Relaxed crystal structures

BaMo2P2 (I4/mmm), relaxed in PBE:
{"group": "I4/mmm", "cell": {"a": 3.894, "c": 13.855}, "sites": [["Ba", "2a", 0, 0, 0], ["Mo", "4d", 0, 0.5, 0.25], ["P", "4e", 0, 0, 0.3622]]}

KMo2P2 (I4/mmm), relaxed in PBE:
{"group": "I4/mmm", "cell": {"a": 3.783, "c": 14.889}, "sites": [["K", "2a", 0, 0, 0], ["Mo", "4d", 0, 0.5, 0.25], ["P", "4e", 0, 0, 0.3607]]}

Ba2Mo3ReP4 (P42/mcm), relaxed in PBE:
{"group": "P4_2/mcm", "cell": {"a": 5.546, "c": 13.598}, "sites": [["Ba", "4i", 0.2499, 0.2499, 0], ["Re", "2b", 0, 0, 0.25], ["Mo", "2d", 0.5, 0.5, 0.25], ["Mo", "4e", 0, 0.5, 0.25], ["P", "8o", 0.2454, 0.2454, 0.36]]}

Ba2WMo3P4 (P42/mcm), relaxed in PBE:
{"group": "P4_2/mcm", "cell": {"a": 5.496, "c": 13.915}, "sites": [["Ba", "4i", 0.2505, 0.2505, 0], ["W", "2b", 0, 0, 0.25], ["Mo", "2d", 0.5, 0.5, 0.25], ["Mo", "4e", 0, 0.5, 0.25], ["P", "8o", 0.249, 0.249, 0.3627]]}

Ba2NbMo3P4 (P42/mcm), relaxed in PBE:
{"group": "P4_2/mcm", "cell": {"a": 5.496, "c": 14.1}, "sites": [["Ba", "4i", 0.251, 0.251, 0], ["Nb", "2b", 0, 0, 0.25], ["Mo", "2d", 0.5, 0.5, 0.25], ["Mo", "4e", 0, 0.5, 0.25], ["P", "8o", 0.2567, 0.2567, 0.3642]]}

BaMo3P3 (P63/m), relaxed in PBE:
{"group": "P6_3/m", "cell": {"a": 8.901, "c": 4.413}, "sites": [["Ba", "2d", "2/3", "1/3", 0.25], ["Mo", "6h", 0.1994, 0.1591, 0.25], ["P", "6h", 0.2845, 0.9287, 0.25]]}

Sr2NbMo3P4 (P42/mcm), relaxed in PBE:
{"group": "P4_2/mcm", "cell": {"a": 5.499, "c": 13.303}, "sites": [["Sr", "4i", 0.2519, 0.2519, 0], ["Nb", "2b", 0, 0, 0.25], ["Mo", "2d", 0.5, 0.5, 0.25], ["Mo", "4e", 0, 0.5, 0.25], ["P", "8o", 0.2562, 0.2562, 0.3699]]}

CaMo2P2 (I4/mmm), relaxed in PBE:
{"group": "I4/mmm", "cell": {"a": 4.078, "c": 10.55}, "sites": [["Ca", "2a", 0, 0, 0], ["Mo", "4d", 0, 0.5, 0.25], ["P", "4e", 0, 0, 0.3775]]}

BaMo4P4 (Cmmm), relaxed in PBE:
{"group": "Cmmm", "cell": {"a": 17.92, "b": 4.418, "c": 4.424}, "sites": [["Ba", "2a", 0, 0, 0], ["Mo", "4g", 0.2013, 0, 0], ["Mo", "4h", 0.3057, 0, 0.5], ["P", "4g", 0.3636, 0, 0], ["P", "4h", 0.1363, 0, 0.5]]}

Ba3Mo4Ir2P6 (I4/mmm), relaxed in PBE:
{"group": "I4/mmm", "cell": {"a": 3.941, "c": 40.153}, "sites": [["Ba", "2a", 0, 0, 0], ["Ba", "4e", 0, 0, 0.3314], ["Mo", "8g", 0, 0.5, 0.0849], ["Ir", "4d", 0, 0.5, 0.25], ["P", "4e", 0, 0, 0.4528], ["P", "4e", 0, 0, 0.1229], ["P", "4e", 0, 0, 0.2175]]}

Ba3Mo4Ru2P6 (I4/mmm), relaxed in PBE:
{"group": "I4/mmm", "cell": {"a": 3.969, "c": 39.535}, "sites": [["Ba", "2a", 0, 0, 0], ["Ba", "4e", 0, 0, 0.3294], ["Mo", "8g", 0, 0.5, 0.0855], ["Ru", "4d", 0, 0.5, 0.25], ["P", "4e", 0, 0, 0.4524], ["P", "4e", 0, 0, 0.1235], ["P", "4e", 0, 0, 0.2201]]}

Ba2TaMo3P4 (P42/mcm), relaxed in PBE:
{"group": "P4_2/mcm", "cell": {"a": 5.493, "c": 14.104}, "sites": [["Ba", "4i", 0.2516, 0.2516, 0], ["Ta", "2b", 0, 0, 0.25], ["Mo", "2d", 0.5, 0.5, 0.25], ["Mo", "4e", 0, 0.5, 0.25], ["P", "8o", 0.2553, 0.2553, 0.3643]]}

Ba2Mo3RuP4 (P42/mcm), relaxed in PBE:
{"group": "P4_2/mcm", "cell": {"a": 5.659, "c": 13.069}, "sites": [["Ba", "4i", 0.2509, 0.2509, 0], ["Ru", "2b", 0, 0, 0.25], ["Mo", "2d", 0.5, 0.5, 0.25], ["Mo", "4e", 0, 0.5, 0.25], ["P", "8o", 0.2442, 0.2442, 0.3555]]}

BaMo4P3 (P4/mmm), relaxed in PBE:
{"group": "P4/mmm", "cell": {"a": 3.943, "c": 9.852}, "sites": [["Ba", "1a", 0, 0, 0], ["Mo", "4i", 0, 0.5, 0.3476], ["P", "2h", 0.5, 0.5, 0.1925], ["P", "1b", 0, 0, 0.5]]}

Ba3Mo4Rh2P6 (I4/mmm), relaxed in PBE:
{"group": "I4/mmm", "cell": {"a": 3.927, "c": 40.25}, "sites": [["Ba", "2a", 0, 0, 0], ["Ba", "4e", 0, 0, 0.331], ["Mo", "8g", 0, 0.5, 0.085], ["Rh", "4d", 0, 0.5, 0.25], ["P", "4e", 0, 0, 0.4528], ["P", "4e", 0, 0, 0.1231], ["P", "4e", 0, 0, 0.2179]]}
